Relaxed structures from a DFT study of these cases:
- an inhibitor layer of butanethiol (bound by BuSH + NH2* → C4H9S* + NH3) on Si(100)-(2×1), with one NH2 and one H on each dimer, and every NH2 on the same side of the row
- a full inhibitor layer of butanethiol (bound by BuSH + NH2* → C4H9S* + NH3) on Si(100)-(2×1), with one NH2 and one H on each dimer, and every NH2 on the same side of the row

They can include metastable forms and reference structures, such as a clean host or a free molecule. Learned potentials proposed many of the starting structures, and made any amorphous part.

A slab (H28N4Si56), relaxed in r2SCAN+rVV10 with the first 32 atoms held:
88
Lattice="10.8715 0 0 0 10.8715 0 0 0 32.5" pbc="T T F"
H 0.806 0.806 6.005
H 6.239 0.804 6
H 1.912 1.912 6.005
H 7.35 1.914 6
H 3.524 3.524 6.005
H 8.957 3.522 6
H 4.63 4.63 6.005
H 10.068 4.632 6
H 0.804 6.239 6
H 6.242 6.242 6.005
H 7.348 7.348 6.005
H 1.914 7.35 6
H 3.522 8.957 6
H 8.959 8.959 6.005
H 4.632 10.068 6
H 10.066 10.066 6.005
Si 0 0 6.928
Si 5.436 0 6.928
Si 2.718 2.718 6.928
Si 8.154 2.718 6.928
Si 0 5.436 6.928
Si 5.436 5.436 6.928
Si 2.718 8.154 6.928
Si 8.154 8.154 6.928
Si 4.077 1.359 8.287
Si 9.513 1.359 8.287
Si 1.359 4.077 8.287
Si 6.795 4.077 8.287
Si 4.077 6.795 8.287
Si 9.513 6.795 8.287
Si 1.359 9.513 8.287
Si 6.795 9.513 8.287
Si 8.132 0.024 9.644
Si 5.461 2.697 9.644
Si 10.848 2.741 9.643
Si 8.173 5.412 9.642
Si 2.696 5.459 9.644
Si 0.025 8.133 9.643
Si 5.412 8.176 9.643
Si 2.737 10.848 9.642
Si 1.353 1.354 10.92
Si 4.082 4.081 10.921
Si 6.789 6.789 10.92
Si 9.518 9.517 10.921
Si 6.798 1.363 11.083
Si 9.508 4.075 11.079
Si 1.362 6.799 11.082
Si 4.072 9.511 11.078
Si 2.731 2.702 12.223
Si 8.167 8.139 12.224
Si 10.87 0.002 12.254
Si 5.434 5.437 12.254
Si 8.161 2.715 12.491
Si 0.001 5.432 12.469
Si 2.725 8.151 12.488
Si 5.436 10.867 12.469
Si 4.019 1.432 13.724
Si 1.441 3.996 13.688
Si 6.723 4.143 13.734
Si 9.455 6.868 13.725
Si 6.876 9.432 13.689
Si 1.287 9.578 13.732
Si 9.59 1.291 13.757
Si 4.153 6.729 13.753
Si 2.222 0.505 14.932
Si 4.916 3.238 14.94
Si 7.657 5.942 14.933
Si 10.355 8.673 14.94
Si 0.537 2.232 14.963
Si 3.182 4.943 14.952
Si 5.97 7.668 14.963
Si 8.618 10.375 14.955
H 2.59 0.142 16.34
H 5.283 2.861 16.341
H 8.024 5.581 16.342
H 10.723 8.295 16.341
N 2.552 5.402 16.501
N 7.99 10.833 16.505
N 0.298 2.762 16.617
N 5.719 8.198 16.614
H 10.441 3.447 16.773
H 4.988 8.883 16.76
H 1.99 4.705 16.975
H 7.412 10.142 16.97
H 8.592 0.428 17.167
H 3.138 5.9 17.154
H 0.242 2.045 17.328
H 5.656 7.486 17.329

A slab (C12H49NS3Si56), relaxed in r2SCAN+rVV10 with the first 32 atoms held:
121
Lattice="10.8715 0 0 0 10.8715 0 0 0 32.5" pbc="T T F"
H 0.806 0.806 6.005
H 6.239 0.804 6
H 1.912 1.912 6.005
H 7.35 1.914 6
H 3.524 3.524 6.005
H 8.957 3.522 6
H 4.63 4.63 6.005
H 10.068 4.632 6
H 0.804 6.239 6
H 6.242 6.242 6.005
H 7.348 7.348 6.005
H 1.914 7.35 6
H 3.522 8.957 6
H 8.959 8.959 6.005
H 4.632 10.068 6
H 10.066 10.066 6.005
Si 0 0 6.928
Si 5.436 0 6.928
Si 2.718 2.718 6.928
Si 8.154 2.718 6.928
Si 0 5.436 6.928
Si 5.436 5.436 6.928
Si 2.718 8.154 6.928
Si 8.154 8.154 6.928
Si 4.077 1.359 8.287
Si 9.513 1.359 8.287
Si 1.359 4.077 8.287
Si 6.795 4.077 8.287
Si 4.077 6.795 8.287
Si 9.513 6.795 8.287
Si 1.359 9.513 8.287
Si 6.795 9.513 8.287
Si 8.131 0.022 9.641
Si 5.456 2.697 9.646
Si 10.848 2.741 9.638
Si 8.17 5.42 9.646
Si 2.698 5.458 9.643
Si 0.022 8.134 9.646
Si 5.413 8.174 9.642
Si 2.746 10.844 9.643
Si 1.361 1.358 10.907
Si 4.079 4.083 10.927
Si 6.789 6.803 10.933
Si 9.51 9.517 10.924
Si 6.79 1.349 11.078
Si 9.51 4.077 11.07
Si 1.367 6.799 11.078
Si 4.081 9.503 11.084
Si 0.011 0.001 12.231
Si 2.717 2.712 12.227
Si 5.433 5.442 12.258
Si 8.148 8.168 12.253
Si 8.155 2.708 12.461
Si 0.006 5.435 12.459
Si 2.731 8.143 12.492
Si 5.444 10.852 12.487
Si 9.597 1.301 13.709
Si 3.992 1.403 13.706
Si 1.426 4.006 13.707
Si 6.731 4.129 13.716
Si 9.445 6.856 13.703
Si 1.297 9.584 13.719
Si 4.159 6.728 13.776
Si 6.871 9.445 13.779
Si 2.175 0.532 14.919
Si 4.923 3.195 14.893
Si 3.236 4.887 14.938
Si 7.684 5.899 14.929
Si 10.367 8.65 14.906
Si 0.479 2.258 14.957
Si 5.997 7.608 14.992
Si 8.713 10.376 14.951
H 2.514 0.187 16.33
H 8.03 2.208 16.325
H 5.224 2.86 16.312
H 8.08 5.541 16.323
H 10.684 8.316 16.321
H 2.306 7.35 16.408
H 5.27 10.216 16.418
N 0.008 2.798 16.533
H 6.627 1.285 16.892
H 0.685 3.378 17.019
H 0.92 6.416 16.988
H 3.84 9.332 16.968
C 7.668 1.531 17.106
S 2.954 5.117 17.055
S 5.822 7.961 17.093
S 8.643 10.85 17.05
H 10.519 2.08 17.151
C 1.967 6.656 17.185
C 4.891 9.533 17.188
H 7.106 4.102 17.789
H 4.457 1.253 17.977
H 1.515 9.248 17.977
C 7.797 2.183 18.475
H 5.854 3.113 18.506
H 3.147 0.276 18.597
H 8.841 2.473 18.641
C 6.902 3.411 18.614
C 2.144 7.269 18.564
H 0.233 8.264 18.64
C 5.05 10.14 18.573
H 3.203 7.507 18.71
H 6.108 10.368 18.74
C 4.202 0.524 18.755
C 1.29 8.518 18.765
H 7.552 1.453 19.254
H 1.888 6.526 19.328
H 4.773 9.398 19.33
C 7.096 4.126 19.942
H 6.446 4.999 20.015
C 4.381 1.151 20.131
H 8.127 4.466 20.057
C 1.506 9.149 20.133
H 3.795 2.067 20.23
H 0.921 10.062 20.249
H 5.427 1.404 20.315
H 2.557 9.404 20.286
H 6.868 3.466 20.783
H 4.065 0.464 20.92
H 1.216 8.461 20.931
